Relaxed point defects in VWSi4 (P6422)

Each is one defect in a periodic cell, named by the atoms that it adds and removes. Nearby atoms may have rearranged, and its site needn't be the most stable one. Unless it was free, the lattice is the bulk crystal's, which may come from another functional.

One interstitial H atom (HSi36V9W9), relaxed in r2SCAN with the lattice free:
55
Lattice="-0.0067 -7.9488 -0.0078 6.8765 -3.9686 -0.0006 0.0061 0.0125 12.8449" pbc="T T T"
Si 5.734 -8.62 2.122
Si 3.45 -7.3 2.124
W 1.156 -5.98 2.132
W 5.74 -5.976 2.117
Si 3.441 -4.645 2.121
Si 1.163 -3.329 2.118
Si 5.751 -3.331 2.125
W 3.455 -2.001 2.123
Si 1.161 -0.695 2.093
Si 0.98 -7.42 4.201
Si 1.204 -4.59 4.25
V 5.739 -9.95 4.265
Si 3.52 -8.603 4.254
Si 5.692 -7.328 4.263
V 3.469 -5.953 4.276
Si 5.743 -4.644 4.273
Si 3.398 -3.343 4.268
V 1.155 -1.994 4.262
H 2.105 -6.49 5.261
Si 6.866 -10.6 6.422
Si 4.6 -9.264 6.411
W 2.301 -7.953 6.388
Si 4.616 -6.637 6.422
W 0.023 -3.978 6.409
W 4.596 -3.971 6.423
Si 2.308 -2.631 6.408
Si 0.011 -1.321 6.416
Si 2.325 -5.184 6.488
Si 1.109 -8.578 8.55
V 1.168 -5.963 8.547
Si 5.801 -11.289 8.554
V 3.451 -9.93 8.55
Si 5.693 -8.574 8.552
Si 3.503 -7.314 8.552
V 5.75 -5.958 8.556
Si 3.429 -4.591 8.59
Si 1.22 -3.341 8.557
W 5.748 -9.932 10.689
Si 3.463 -8.605 10.688
Si 1.154 -7.29 10.69
Si 5.741 -7.288 10.691
W 3.457 -5.962 10.697
Si 1.172 -4.634 10.691
Si 5.758 -4.629 10.695
Si 3.451 -3.307 10.704
W 1.167 -1.987 10.695
Si 4.601 -9.207 12.826
V 2.309 -7.95 12.824
Si 0.018 -6.69 12.829
Si 4.601 -6.692 12.831
Si 2.308 -5.238 12.831
V 0.018 -3.978 12.831
V 4.604 -3.974 12.832
Si 2.312 -2.717 12.831
Si 0.013 -1.263 12.825
